Relaxed point defects in SnAg2HgTe2S2 (P1)

Each is one defect in a periodic cell, named by the atoms that it adds and removes. Nearby atoms may have rearranged, and its site needn't be the most stable one. Unless it was free, the lattice is the bulk crystal's, which may come from another functional.

Ag in place of one Te atom (Ag13Hg6S12Sn6Te11, charge -3), loosely relaxed in r2SCAN+rVV10:
48
Lattice="-7.4276 -6.7118 -5.5487 0.1966 10.0917 -5.5475 4.9079 -2.2959 -10.9941" pbc="T T T"
S -0.751 2.498 -19.899
Hg -2.571 -1.986 -17.805
Te -3.503 0.566 -17.623
Hg -0.799 3.736 -17.608
Te 0.183 1.603 -15.867
Te -2.335 -3.866 -15.805
Ag -2.506 1.466 -15.153
S 1.167 -2.073 -14.733
Sn -3.501 -7.943 -14.602
S -3.68 3.631 -14.612
S 3.845 3.401 -14.42
Sn 1.532 2.862 -13.84
Sn -1.06 -2.537 -13.594
S -2.371 -0.342 -13.396
S 0.229 4.801 -13.038
Hg 2.384 -1.322 -12.572
Hg -4.706 -0.876 -12.55
Hg -2.446 4.415 -12.492
Te 1.591 1.226 -11.596
Te -6.037 1.42 -11.584
Ag -3.248 -4.972 -11.314
Ag -0.988 0.18 -11.349
Ag 1.462 6.233 -11.325
Ag -0.767 -3.815 -11.222
Te 1.889 -3.289 -10.701
Te -4.696 -2.809 -10.448
Te -2.146 2.649 -10.369
Ag -4.714 2.538 -9.261
Ag 2.528 2.573 -9.182
S 1.366 4.79 -9.069
S -1.112 -0.951 -8.974
Ag 0.042 -3.112 -8.628
Sn -3.438 -1.42 -8.38
Sn -0.931 4.246 -8.425
Sn -6.119 -7.047 -8.298
S -4.811 0.494 -7.795
S -2.35 6.038 -7.698
S 2.767 0.672 -7.591
Hg 0.415 0.18 -6.91
Te -3.44 -3.106 -6.177
Te -0.952 2.523 -6.236
Ag -3.542 1.554 -5.913
Ag -1.113 6.908 -5.676
Ag -6.063 -4.037 -5.567
Te -0.12 -1.581 -4.773
Ag 0.163 3.486 -3.764
Ag -2.708 -2.021 -3.514
S 0.101 1.66 -2.029

Ag in place of one Te atom (Ag13Hg6S12Sn6Te11, charge -2, atomic moments summing to 0.7 μB), relaxed in r2SCAN+rVV10:
48
Lattice="-7.4276 -6.7118 -5.5487 0.1966 10.0917 -5.5475 4.9079 -2.2959 -10.9941" pbc="T T T"
S -1.02 2.445 -19.98
Hg -2.443 -2.141 -17.901
Hg -0.618 3.782 -17.675
Te -3.471 0.375 -17.387
Te 0.192 1.603 -15.906
Te -2.316 -3.859 -15.755
Ag -2.426 1.539 -15.003
S 1.195 -2.073 -14.689
S -3.645 3.685 -14.644
S 3.859 3.424 -14.486
Sn 1.548 2.867 -13.879
Sn -1.052 -2.504 -13.571
S -2.385 -0.345 -13.362
S 0.212 4.784 -13.091
Hg 2.465 -1.252 -12.619
Hg -4.748 -0.929 -12.55
Hg -2.446 4.429 -12.492
Te -6.021 1.412 -11.658
Te 1.565 1.237 -11.624
Ag -3.13 -4.966 -11.377
Ag -1.04 0.271 -11.337
Ag 1.413 6.13 -11.307
Ag -0.604 -3.781 -11.223
Te 2.061 -3.14 -10.582
Te -4.668 -2.852 -10.477
Te -2.233 2.699 -10.335
Ag -4.813 2.564 -9.305
Ag 2.52 2.553 -9.247
S 1.324 4.751 -9.05
S -1.12 -0.941 -8.989
Sn 3.755 -1.401 -8.676
Ag -0.007 -3.095 -8.569
Sn -6.081 -7.046 -8.362
Sn -3.448 -1.439 -8.397
Sn -0.984 4.27 -8.4
S -4.789 0.505 -7.827
S -2.433 6.067 -7.703
S 2.721 0.669 -7.583
Hg 0.309 0.213 -6.915
Te -3.47 -3.104 -6.18
Te -1.002 2.556 -6.201
Ag -3.564 1.509 -5.884
Ag -1.111 6.941 -5.757
Ag -6.094 -4.002 -5.629
Te -0.086 -1.62 -4.808
Ag 0.203 3.523 -3.773
Ag -2.644 -2.021 -3.582
S 0.135 1.664 -2.084

Ag in place of one Hg atom (Ag13Hg5S12Sn6Te12, charge -1), relaxed in r2SCAN+rVV10:
48
Lattice="-7.4276 -6.7118 -5.5487 0.1966 10.0917 -5.5475 4.9079 -2.2959 -10.9941" pbc="T T T"
S -1.12 2.454 -20.085
Ag 0.233 3.331 -18.146
Hg -2.399 -2.178 -17.986
Te -3.409 0.294 -17.2
Te 0.095 1.754 -15.89
Te -2.385 -3.912 -15.814
Ag -2.395 1.394 -14.751
S -3.564 3.599 -14.581
S 1.226 -2.061 -14.519
S 3.778 3.553 -14.502
Sn -3.582 -8.154 -13.893
Sn 1.461 3.023 -13.895
Sn -1.055 -2.572 -13.777
S -2.315 -0.554 -13.179
S 0.239 5.031 -13.179
Hg 2.491 -1.096 -12.469
Hg -4.823 -1.024 -12.519
Hg -2.277 4.563 -12.52
Te -0.968 -4.33 -11.691
Te -5.855 1.436 -11.694
Te 1.491 1.383 -11.651
Ag -3.565 -5.132 -11.248
Ag -1.09 0.445 -11.226
Ag 1.444 6.052 -11.225
Te -4.867 -2.779 -10.343
Te 2.424 -2.815 -10.274
Te -2.332 2.835 -10.327
Ag -0.166 -3.149 -9.259
Ag 2.494 2.468 -9.207
Ag -4.89 2.55 -9.225
S -1.216 -0.899 -9.015
S 1.363 4.686 -9.029
Sn -6.05 -7.008 -8.375
Sn -3.512 -1.397 -8.365
Sn -0.947 4.229 -8.367
S -4.772 0.583 -7.678
S -2.218 6.16 -7.662
S 2.586 0.539 -7.622
Hg 0.076 0.098 -6.967
Te -3.524 -3.068 -6.154
Te -1.005 2.536 -6.163
Ag -6.107 -4.032 -5.738
Ag -3.612 1.636 -5.693
Ag -1.013 7.199 -5.721
Te -0.014 -1.66 -4.792
Ag -2.559 -1.996 -3.667
Ag -0.002 3.634 -3.727
S 0.107 1.684 -2.156

Ag in place of one Sn atom (Ag13Hg6S12Sn5Te12, charge -3), loosely relaxed in r2SCAN+rVV10:
48
Lattice="-7.4276 -6.7118 -5.5487 0.1966 10.0917 -5.5475 4.9079 -2.2959 -10.9941" pbc="T T T"
S -0.891 2.344 -20.209
Hg 0.098 3.397 -18.242
Hg -2.538 -2.049 -17.794
Te -3.48 0.405 -17.292
Te 0.021 1.784 -15.867
Te -2.432 -4.022 -15.829
Ag -2.538 1.22 -14.843
S -3.554 3.534 -14.565
S 1.176 -2.063 -14.543
S 3.813 3.541 -14.453
Ag -3.437 -7.937 -13.931
Sn 1.494 3.03 -13.889
Sn -1.092 -2.638 -13.849
S 0.226 5.028 -13.21
S -2.268 -0.609 -13.145
Hg -4.811 -1.017 -12.515
Hg -2.272 4.548 -12.526
Hg 2.44 -1.294 -12.36
Te -5.887 1.42 -11.701
Te 1.606 1.36 -11.698
Te -1.086 -4.282 -11.63
Ag 1.465 6.099 -11.284
Ag -3.693 -5.21 -11.236
Ag -0.948 0.39 -11.238
Te -2.237 2.774 -10.373
Te -4.835 -2.759 -10.318
Te 2.592 -2.818 -10.165
Ag 0.027 -3.101 -9.284
Ag -4.78 2.406 -9.238
Ag 2.394 2.611 -9.173
S -1.168 -0.905 -8.997
S 1.292 4.814 -9.043
Sn -6.066 -7.02 -8.386
Sn -3.468 -1.359 -8.36
Sn -0.964 4.194 -8.354
S 2.555 0.685 -7.68
S -2.181 6.179 -7.658
S -4.81 0.531 -7.638
Hg 0.245 0.187 -7.002
Te -3.494 -3.07 -6.179
Te -1.087 2.553 -6.131
Ag -6.038 -4.115 -5.77
Ag -3.684 1.67 -5.69
Ag -1.097 7.212 -5.658
Te -0.052 -1.612 -4.822
Ag -2.57 -1.981 -3.68
Ag 0.025 3.628 -3.726
S 0.094 1.661 -2.17

Ag in place of one Sn atom (Ag13Hg6S12Sn5Te12, charge -2, atomic moments summing to 0.7 μB), loosely relaxed in r2SCAN+rVV10:
48
Lattice="-7.4276 -6.7118 -5.5487 0.1966 10.0917 -5.5475 4.9079 -2.2959 -10.9941" pbc="T T T"
S -0.951 2.292 -20.222
Hg 0.1 3.35 -18.254
Hg -2.523 -2.039 -17.821
Te -3.463 0.413 -17.272
Te 0.026 1.774 -15.867
Te -2.447 -3.995 -15.831
Ag -2.512 1.236 -14.812
S 1.2 -2.064 -14.553
S -3.554 3.54 -14.55
S 3.798 3.564 -14.463
Ag -3.469 -7.965 -13.931
Sn -1.08 -2.612 -13.872
Sn 1.492 3.026 -13.882
S 0.258 5.048 -13.192
S -2.274 -0.609 -13.135
Hg -4.818 -1.035 -12.506
Hg -2.254 4.578 -12.533
Hg 2.438 -1.26 -12.399
Te -1.043 -4.292 -11.655
Te -5.883 1.41 -11.7
Te 1.587 1.356 -11.681
Ag 1.486 6.106 -11.256
Ag -3.667 -5.22 -11.222
Ag -0.961 0.355 -11.207
Te -2.214 2.781 -10.387
Te -4.848 -2.778 -10.313
Te 2.555 -2.81 -10.192
Ag -0.008 -3.126 -9.294
Ag -4.721 2.413 -9.268
Ag 2.382 2.598 -9.169
S -1.18 -0.929 -8.968
S 1.284 4.805 -9.036
Sn -6.069 -7.01 -8.367
Sn -0.974 4.198 -8.354
Sn -3.492 -1.379 -8.342
S -4.81 0.539 -7.658
S 2.574 0.68 -7.672
S -2.215 6.187 -7.672
Hg 0.235 0.215 -7.007
Te -3.531 -3.079 -6.151
Te -1.086 2.562 -6.127
Ag -6.075 -4.101 -5.741
Ag -3.675 1.657 -5.708
Ag -1.08 7.225 -5.683
Te -0.014 -1.599 -4.835
Ag -2.523 -1.978 -3.709
Ag 0.01 3.645 -3.716
S 0.09 1.676 -2.16

Hg in place of one S atom (Ag12Hg7S11Sn6Te12, charge +2), loosely relaxed in r2SCAN+rVV10:
48
Lattice="-7.4276 -6.7118 -5.5487 0.1966 10.0917 -5.5475 4.9079 -2.2959 -10.9941" pbc="T T T"
Hg -0.646 2.54 -20.343
Hg -2.523 -2.08 -17.97
Hg 0.583 3.561 -17.769
Te -3.514 0.376 -17.237
Te -2.495 -3.921 -15.843
Te 0.094 1.653 -15.835
Ag -2.456 1.332 -14.782
S -3.568 3.565 -14.563
S 1.241 -2.038 -14.535
S 3.762 3.529 -14.496
Sn -3.649 -8.135 -13.975
Sn -1.054 -2.564 -13.918
Sn 1.474 2.996 -13.834
S -2.288 -0.577 -13.184
S 0.24 5.023 -13.197
Hg -2.291 4.614 -12.597
Hg 2.367 -1.1 -12.408
Hg -4.77 -0.984 -12.429
Te -1.148 -4.276 -11.703
Te -5.955 1.446 -11.656
Te 1.502 1.396 -11.588
Ag -3.725 -5.23 -11.244
Ag -1.04 0.367 -11.218
Ag 1.435 5.919 -11.212
Te -2.193 2.861 -10.403
Te 2.311 -2.87 -10.285
Te -4.865 -2.803 -10.325
Ag -4.56 2.154 -9.383
Ag -0.24 -3.179 -9.245
Ag 2.421 2.48 -9.088
S -1.259 -0.928 -8.995
S 1.398 4.724 -8.965
Sn -6.064 -7.002 -8.349
Sn -3.554 -1.429 -8.325
Sn -0.883 4.165 -8.33
S -2.051 6.257 -7.771
S -4.848 0.525 -7.599
S 2.491 0.508 -7.641
Hg -0.047 0.092 -6.944
Ag -6.129 -3.661 -6.213
Te -3.5 -3.072 -6.077
Te -0.998 2.546 -6.092
Ag -3.565 1.589 -5.734
Ag -1.084 7.209 -5.659
Te 0.1 -1.709 -4.83
Ag -2.419 -1.855 -3.738
Ag 0.041 3.646 -3.646
S -0.002 1.63 -2.154

Hg in place of one S atom (Ag12Hg7S11Sn6Te12, charge -2), relaxed in r2SCAN+rVV10:
48
Lattice="-7.4276 -6.7118 -5.5487 0.1966 10.0917 -5.5475 4.9079 -2.2959 -10.9941" pbc="T T T"
Hg 0.541 1.946 -18.369
Hg -2.192 -1.77 -18.04
Ag -1.857 -5.764 -17.345
Te -3.506 0.533 -17.347
Ag 3.755 5.049 -16.55
Ag 1.129 -0.363 -16.528
Te -2.646 -3.579 -15.873
Te -0.083 2.025 -15.558
Hg -0.764 -7.283 -15.244
Ag -2.661 1.186 -14.78
S 1.098 -2.104 -14.596
S -3.615 3.562 -14.49
S 3.782 3.677 -14.378
Sn -3.427 -7.661 -13.97
Sn -1.135 -2.696 -13.739
Sn 1.501 3.177 -13.649
S -2.261 -0.604 -13.052
S 0.214 5.2 -13.08
Hg 2.222 -1.411 -12.443
Hg -2.31 4.612 -12.416
Hg -4.775 -0.909 -12.25
Te -0.866 -4.784 -11.939
Te 1.801 1.33 -11.588
Te -5.981 1.561 -11.604
Ag -0.723 0.298 -11.319
Ag -3.484 -5.063 -11.122
Ag 1.458 6.152 -11.122
Te -1.86 2.788 -10.355
Te -4.764 -2.738 -10.182
Te 2.351 -2.697 -10.056
Ag -0.377 -3.402 -9.59
Ag -4.433 2.398 -9.501
S -1.073 -0.967 -9.115
Ag 2.338 2.541 -9.015
S 1.439 4.869 -8.872
Sn -6.135 -6.961 -8.378
Sn -0.858 4.343 -8.266
Sn -3.307 -1.427 -8.144
S -4.609 0.655 -7.656
S -2.189 6.207 -7.536
S 2.412 0.705 -7.393
Hg -0.082 0.123 -6.985
Te -1.095 2.621 -6.105
Te -3.975 -3.258 -6.016
Te -0.136 -1.631 -4.763
Ag -2.707 -2.116 -3.753
Ag 0.053 3.793 -3.721
S -0.213 1.613 -2.408

Hg in place of one S atom (Ag12Hg7S11Sn6Te12, charge +1, atomic moments summing to 0.7 μB), loosely relaxed in r2SCAN+rVV10:
48
Lattice="-7.4276 -6.7118 -5.5487 0.1966 10.0917 -5.5475 4.9079 -2.2959 -10.9941" pbc="T T T"
Hg -0.434 2.596 -20.387
Hg -2.536 -2.059 -17.948
Hg 0.586 3.577 -17.809
Te -3.533 0.395 -17.278
Te -2.505 -3.942 -15.846
Te 0.057 1.682 -15.848
Ag -2.507 1.29 -14.815
S -3.568 3.556 -14.553
S 1.202 -2.034 -14.529
S 3.775 3.508 -14.477
Sn -3.533 -8.023 -14.023
Sn -1.085 -2.583 -13.907
Sn 1.475 2.985 -13.847
S -2.297 -0.583 -13.176
S 0.24 5.007 -13.2
Hg -2.284 4.593 -12.575
Hg 2.339 -1.175 -12.368
Hg -4.787 -0.964 -12.419
Te -1.211 -4.303 -11.708
Te 1.556 1.383 -11.611
Te -5.952 1.465 -11.648
Ag -0.985 0.356 -11.252
Ag -3.791 -5.26 -11.241
Ag 1.425 5.937 -11.215
Te -2.128 2.836 -10.4
Te -4.87 -2.798 -10.321
Te 2.323 -2.873 -10.221
Ag -4.524 2.153 -9.388
Ag -0.258 -3.194 -9.26
Ag 2.405 2.494 -9.08
S -1.254 -0.923 -9.022
S 1.393 4.741 -8.955
Sn -6.069 -7.008 -8.359
Sn -3.539 -1.412 -8.343
Sn -0.88 4.166 -8.314
S -2.004 6.269 -7.73
S -4.845 0.523 -7.604
S 2.421 0.514 -7.641
Hg -0.055 0.079 -6.946
Ag -6.117 -3.659 -6.238
Te -3.479 -3.059 -6.117
Te -1.02 2.545 -6.082
Ag -3.602 1.62 -5.721
Ag -1.079 7.214 -5.603
Te 0.056 -1.706 -4.804
Ag -2.476 -1.861 -3.721
Ag 0.044 3.618 -3.631
S -0.014 1.609 -2.144

Hg in place of one Te atom (Ag12Hg7S12Sn6Te11, charge +2), relaxed in r2SCAN+rVV10:
48
Lattice="-7.4276 -6.7118 -5.5487 0.1966 10.0917 -5.5475 4.9079 -2.2959 -10.9941" pbc="T T T"
S -1.102 2.449 -20.053
Hg -2.496 -2.138 -17.97
Hg 0.239 3.459 -18.007
Te -3.547 0.327 -17.142
Te -2.433 -3.952 -15.864
Te 0.118 1.672 -15.868
Ag -2.416 1.441 -14.754
S 1.313 -2.104 -14.56
S -3.613 3.618 -14.58
S 3.782 3.553 -14.523
Sn -3.603 -8.173 -13.884
Sn -1.027 -2.572 -13.914
Sn 1.49 3.014 -13.891
S -2.257 -0.56 -13.246
S 0.202 5.01 -13.244
Hg 2.475 -1.058 -12.47
Hg -2.252 4.465 -12.53
Hg -4.721 -0.971 -12.44
Te -1.071 -4.214 -11.68
Te -5.798 1.485 -11.667
Te 1.469 1.399 -11.642
Ag -1.109 0.433 -11.255
Ag 1.449 5.798 -11.271
Ag -3.627 -5.147 -11.212
Te -4.882 -2.776 -10.335
Te 2.465 -2.823 -10.308
Te -2.337 2.805 -10.303
Ag -0.07 -3.138 -9.265
Ag 2.454 2.516 -9.197
S -1.272 -0.972 -9.081
Ag -4.862 2.559 -9.141
S 1.365 4.767 -8.988
Sn -6.091 -6.998 -8.351
Sn -0.92 4.172 -8.356
Sn -3.58 -1.392 -8.34
S -4.843 0.581 -7.651
S 2.592 0.554 -7.616
S -2.116 6.191 -7.645
Hg 0.055 0.317 -7.399
Te -3.412 -3.108 -6.153
Te -0.965 2.516 -6.089
Ag -6.042 -3.999 -5.721
Ag -3.562 1.59 -5.742
Ag -0.893 7.225 -5.696
Hg -0.028 -1.764 -4.979
Ag -2.64 -2.084 -3.69
Ag 0.028 3.661 -3.627
S 0.12 1.711 -2.105

Hg in place of one Te atom (Ag12Hg7S12Sn6Te11, charge -2), loosely relaxed in r2SCAN+rVV10:
48
Lattice="-7.4276 -6.7118 -5.5487 0.1966 10.0917 -5.5475 4.9079 -2.2959 -10.9941" pbc="T T T"
S -0.934 2.591 -20.065
Hg 0.33 3.099 -18.006
Hg -2.48 -2.024 -17.803
Te -3.373 0.534 -17.496
Te -2.339 -3.848 -15.796
Te 0.08 1.622 -15.704
Ag -2.604 1.415 -14.89
S 1.195 -1.976 -14.741
S -3.643 3.63 -14.482
S 3.854 3.472 -14.431
Sn 1.558 2.983 -13.8
Sn -0.948 -2.677 -13.562
S -2.318 -0.505 -13.323
S 0.262 4.936 -13.054
Hg 2.396 -1.209 -12.575
Hg -4.7 -0.935 -12.499
Hg -2.339 4.574 -12.425
Te 1.563 1.305 -11.598
Te -5.979 1.415 -11.613
Ag -1.019 0.306 -11.365
Ag 1.604 6.177 -11.279
Ag -3.63 -5.308 -11.205
Hg -1.01 -4.601 -11.176
Te 1.762 -3.274 -10.817
Te -4.736 -2.825 -10.412
Te -2.217 2.736 -10.36
Ag -4.8 2.652 -9.313
Ag 2.541 2.586 -9.179
S -1.179 -0.866 -9.005
S 1.398 4.804 -9.048
Sn 3.749 -1.373 -8.909
Ag -0.089 -3.047 -8.764
Sn -3.497 -1.361 -8.399
Sn -0.881 4.223 -8.438
Sn -6.122 -7.04 -8.304
S -4.836 0.587 -7.83
S 2.61 0.626 -7.652
S -2.161 6.186 -7.734
Hg 0.199 0.227 -6.932
Te -3.498 -3.017 -6.171
Te -1.033 2.63 -6.167
Ag -3.611 1.626 -5.919
Ag -6.113 -3.919 -5.749
Ag -1.068 7.095 -5.59
Te -0.021 -1.626 -4.813
Ag 0.16 3.576 -3.703
Ag -2.581 -1.889 -3.647
S 0.064 1.661 -2.084

Hg in place of one Te atom (Ag12Hg7S12Sn6Te11, charge +1, atomic moments summing to 0.7 μB), loosely relaxed in r2SCAN+rVV10:
48
Lattice="-7.4276 -6.7118 -5.5487 0.1966 10.0917 -5.5475 4.9079 -2.2959 -10.9941" pbc="T T T"
S -1.105 2.455 -20.015
Hg -2.476 -2.161 -17.97
Hg 0.257 3.476 -17.989
Te -3.528 0.312 -17.144
Te 0.136 1.666 -15.867
Te -2.414 -3.942 -15.834
Ag -2.403 1.426 -14.759
S -3.605 3.59 -14.568
S 1.33 -2.083 -14.522
S 3.786 3.556 -14.525
Sn -3.606 -8.164 -13.861
Sn -1.013 -2.552 -13.896
Sn 1.496 3.016 -13.88
S -2.274 -0.566 -13.238
S 0.203 5.002 -13.237
Hg -2.289 4.465 -12.559
Hg 2.579 -1.023 -12.461
Hg -4.766 -0.927 -12.404
Te -1.079 -4.205 -11.665
Te -5.793 1.529 -11.685
Te 1.463 1.403 -11.63
Ag -1.127 0.475 -11.272
Ag 1.467 5.779 -11.265
Ag -3.628 -5.164 -11.181
Te -4.893 -2.779 -10.33
Te 2.461 -2.806 -10.299
Te -2.358 2.83 -10.297
Ag -0.074 -3.13 -9.241
Ag 2.463 2.527 -9.185
S -1.292 -0.96 -9.123
Ag -4.891 2.547 -9.148
S 1.367 4.771 -8.971
Sn -0.921 4.175 -8.36
Sn -3.579 -1.403 -8.34
S -4.823 0.575 -7.634
S 2.586 0.562 -7.608
S -2.109 6.204 -7.647
Hg 0.037 0.242 -7.353
Te -3.432 -3.11 -6.15
Te -0.937 2.509 -6.099
Ag -6.034 -4.011 -5.684
Ag -3.529 1.579 -5.73
Ag -0.879 7.244 -5.697
Hg -0.119 -1.81 -5.24
Ag -2.637 -2.064 -3.696
Ag 0.01 3.646 -3.609
Sn 1.261 -0.361 -2.943
S 0.169 1.713 -2.083

Hg in place of one Ag atom (Ag11Hg7S12Sn6Te12, charge +1), loosely relaxed in r2SCAN+rVV10:
48
Lattice="-7.4276 -6.7118 -5.5487 0.1966 10.0917 -5.5475 4.9079 -2.2959 -10.9941" pbc="T T T"
S -1.115 2.435 -20.062
Hg -2.394 -2.179 -18.02
Hg 0.074 3.419 -17.987
Te -3.391 0.284 -17.186
Te -2.454 -3.924 -15.847
Te 0.11 1.663 -15.837
Ag -2.433 1.394 -14.734
S -3.561 3.603 -14.565
S 1.269 -2.061 -14.504
S 3.786 3.558 -14.532
Sn -3.61 -8.159 -13.858
Sn -1.07 -2.586 -13.879
Sn 1.498 3.032 -13.885
S -2.284 -0.577 -13.204
S 0.244 5.027 -13.212
Hg -4.79 -1.045 -12.523
Hg -2.202 4.484 -12.518
Hg 2.534 -1.044 -12.388
Te -5.851 1.401 -11.679
Te -1.059 -4.199 -11.636
Te 1.462 1.404 -11.649
Ag 1.498 5.951 -11.26
Ag -3.634 -5.165 -11.233
Ag -1.11 0.442 -11.235
Te -4.864 -2.774 -10.34
Te 2.457 -2.835 -10.275
Te -2.357 2.814 -10.315
Ag -0.087 -3.097 -9.191
Ag -4.905 2.52 -9.226
Ag 2.436 2.482 -9.195
S -1.208 -0.893 -9.022
S 1.334 4.709 -9.023
Sn -3.512 -1.376 -8.384
Sn -0.958 4.201 -8.389
Sn -6.035 -6.985 -8.312
S -4.773 0.582 -7.663
S -2.253 6.192 -7.688
S 2.57 0.546 -7.63
Hg 0.029 0.169 -7.018
Te -3.589 -3.152 -6.222
Te -0.995 2.585 -6.136
Ag -6.178 -4.031 -5.705
Ag -3.55 1.584 -5.719
Ag -1.005 7.19 -5.738
Te 0.148 -1.659 -4.853
Hg -2.43 -1.993 -3.881
Ag 0.026 3.657 -3.705
S 0.1 1.702 -2.159

Hg in place of one Sn atom (Ag12Hg7S12Sn5Te12, charge -2), loosely relaxed in r2SCAN+rVV10:
48
Lattice="-7.4276 -6.7118 -5.5487 0.1966 10.0917 -5.5475 4.9079 -2.2959 -10.9941" pbc="T T T"
S -0.913 2.379 -20.189
Hg 0.11 3.394 -18.178
Hg -2.474 -2.085 -17.871
Te -3.471 0.333 -17.182
Te 0.06 1.757 -15.863
Te -2.421 -3.998 -15.838
Ag -2.473 1.295 -14.772
S -3.551 3.562 -14.557
S 1.198 -2.051 -14.538
S 3.811 3.56 -14.481
Hg -3.522 -8.09 -13.952
Sn -1.077 -2.617 -13.862
Sn 1.499 3.044 -13.897
S 0.225 5.03 -13.213
S -2.272 -0.604 -13.146
Hg -4.807 -1.018 -12.521
Hg -2.276 4.556 -12.512
Hg 2.473 -1.196 -12.398
Te -5.861 1.428 -11.704
Te 1.578 1.382 -11.685
Te -1.096 -4.274 -11.643
Ag 1.426 6.072 -11.266
Ag -3.697 -5.177 -11.213
Ag -0.975 0.399 -11.237
Te -2.247 2.786 -10.366
Te 2.478 -2.876 -10.281
Te -4.864 -2.75 -10.321
Ag -0.057 -3.106 -9.259
Ag -4.788 2.44 -9.248
Ag 2.423 2.58 -9.193
S -1.184 -0.892 -9.002
S 1.302 4.78 -9.03
Sn -6.057 -7.012 -8.38
Sn -3.481 -1.371 -8.365
Sn -0.963 4.19 -8.352
S -4.794 0.549 -7.656
S 2.55 0.674 -7.654
S -2.202 6.171 -7.677
Hg 0.205 0.147 -6.993
Te -3.478 -3.059 -6.167
Te -1.049 2.542 -6.134
Ag -6.032 -4.07 -5.775
Ag -3.643 1.645 -5.706
Ag -1.028 7.181 -5.711
Te -0.033 -1.626 -4.806
Ag -2.557 -1.965 -3.675
Ag 0.004 3.635 -3.714
S 0.107 1.675 -2.161

Hg in place of one Sn atom (Ag12Hg7S12Sn5Te12, charge -1, atomic moments summing to 0.7 μB), loosely relaxed in r2SCAN+rVV10:
48
Lattice="-7.4276 -6.7118 -5.5487 0.1966 10.0917 -5.5475 4.9079 -2.2959 -10.9941" pbc="T T T"
S -0.943 2.354 -20.179
Hg 0.121 3.4 -18.19
Hg -2.473 -2.073 -17.88
Te -3.467 0.35 -17.171
Te 0.071 1.746 -15.881
Te -2.421 -3.978 -15.842
Ag -2.436 1.309 -14.769
S 1.214 -2.06 -14.538
S -3.56 3.554 -14.536
S 3.791 3.559 -14.471
Hg -3.566 -8.12 -13.961
Sn -1.073 -2.597 -13.867
Sn 1.485 3.029 -13.879
S 0.243 5.047 -13.198
S -2.292 -0.597 -13.147
Hg -4.828 -1.023 -12.51
Hg -2.276 4.593 -12.517
Hg 2.469 -1.158 -12.415
Te -5.885 1.431 -11.677
Te 1.549 1.385 -11.659
Te -1.095 -4.271 -11.647
Ag 1.451 6.067 -11.255
Ag -3.688 -5.199 -11.194
Ag -0.99 0.364 -11.224
Te -2.24 2.786 -10.392
Te 2.477 -2.901 -10.33
Te -4.86 -2.764 -10.324
Ag -0.054 -3.134 -9.279
Ag -4.741 2.46 -9.26
Ag 2.438 2.589 -9.179
S -1.175 -0.919 -8.985
S 1.294 4.774 -9.031
Sn -6.073 -7 -8.358
Sn -3.49 -1.381 -8.361
Sn -0.972 4.182 -8.354
S -4.798 0.558 -7.678
S 2.574 0.68 -7.654
S -2.204 6.181 -7.693
Hg 0.209 0.178 -7.005
Te -3.518 -3.054 -6.146
Te -1.053 2.541 -6.131
Ag -6.057 -4.071 -5.741
Ag -3.636 1.618 -5.717
Ag -1.02 7.151 -5.71
Te 0.005 -1.623 -4.835
Ag -2.512 -1.961 -3.702
Ag 0.01 3.647 -3.723
S 0.098 1.698 -2.15

Sn in place of one S atom (Ag12Hg6S11Sn7Te12, charge -2), loosely relaxed in r2SCAN+rVV10:
48
Lattice="-7.4276 -6.7118 -5.5487 0.1966 10.0917 -5.5475 4.9079 -2.2959 -10.9941" pbc="T T T"
S -1.431 2.02 -20.492
Hg 0.611 2.876 -19.229
Hg -2.34 -2.157 -17.746
Te -3.353 0.334 -17.092
Ag 1.132 -0.185 -16.812
Ag 3.686 4.952 -16.125
Te 0.062 2.239 -15.909
Te -2.227 -3.981 -15.693
S 1.067 -1.606 -14.595
Ag -2.164 1.346 -14.601
S -3.519 3.519 -14.459
S 3.807 3.431 -14.183
Sn -3.769 -8.192 -13.825
Sn -0.996 -2.55 -13.658
Sn 1.431 3.047 -13.692
S -2.363 -0.592 -13.099
S 0.28 5.087 -13.007
Hg -4.907 -1.112 -12.662
Hg 2.667 -1.265 -12.535
Hg -2.294 4.511 -12.38
Te -0.861 -4.617 -11.806
Te -6.079 1.265 -11.789
Te 1.51 1.186 -11.638
Ag -1.067 0.3 -11.147
Ag -3.472 -5.08 -11.006
Ag 1.498 6.121 -11.038
Te -4.864 -2.752 -10.36
Te -2.157 2.738 -10.275
Te 2.124 -2.728 -10.201
Ag -4.754 2.252 -9.516
Ag -0.554 -3.45 -9.367
Ag 2.641 2.145 -9.319
S 1.593 4.42 -9.151
S -1.215 -1.029 -8.962
Sn -0.805 4.532 -8.52
Sn -6.048 -7.03 -8.36
Sn -3.542 -1.411 -8.313
S -4.767 0.604 -7.623
Sn -2.277 6.785 -7.535
S 2.666 0.567 -7.413
Hg 0.033 0.309 -7.047
Te -1.115 2.703 -6.355
Te -3.439 -3.048 -6.038
Ag -6.014 -4.025 -5.793
Te 0.015 -1.541 -4.89
Ag -0.043 3.57 -3.963
Ag -2.581 -1.436 -3.876
S 0.162 1.718 -2.218
